Relaxed crystal structures

Ni3Mo2O8(SeO3) (P-1), relaxed in r2SCAN+U:
{"group": "P-1", "cell": {"a": 6.47, "b": 6.474, "c": 9.998, "alpha": 74.05, "beta": 86.36, "gamma": 84.83}, "sites": [["Ni", "2i", 0.037, 0.3052, 0.1268], ["Ni", "2i", 0.2281, 0.6858, 0.6135], ["Ni", "2i", 0.3317, 0.322, 0.8699], ["Mo", "2i", 0.1126, 0.711, 0.2331], ["Mo", "2i", 0.2146, 0.2842, 0.4993], ["Se", "2i", 0.4679, 0.8559, 0.8196], ["O", "2i", 0.0108, 0.3621, 0.9124], ["O", "2i", 0.066, 0.9871, 0.1908], ["O", "2i", 0.086, 0.3432, 0.3248], ["O", "2i", 0.1248, 0.6506, 0.4343], ["O", "2i", 0.203, 0.0079, 0.557], ["O", "2i", 0.2177, 0.3515, 0.6736], ["O", "2i", 0.2837, 0.6668, 0.816], ["O", "2i", 0.3317, 0.9944, 0.9163], ["O", "2i", 0.3543, 0.3084, 0.0713], ["O", "2i", 0.3736, 0.6702, 0.1951], ["O", "2i", 0.4706, 0.3191, 0.4436]]}
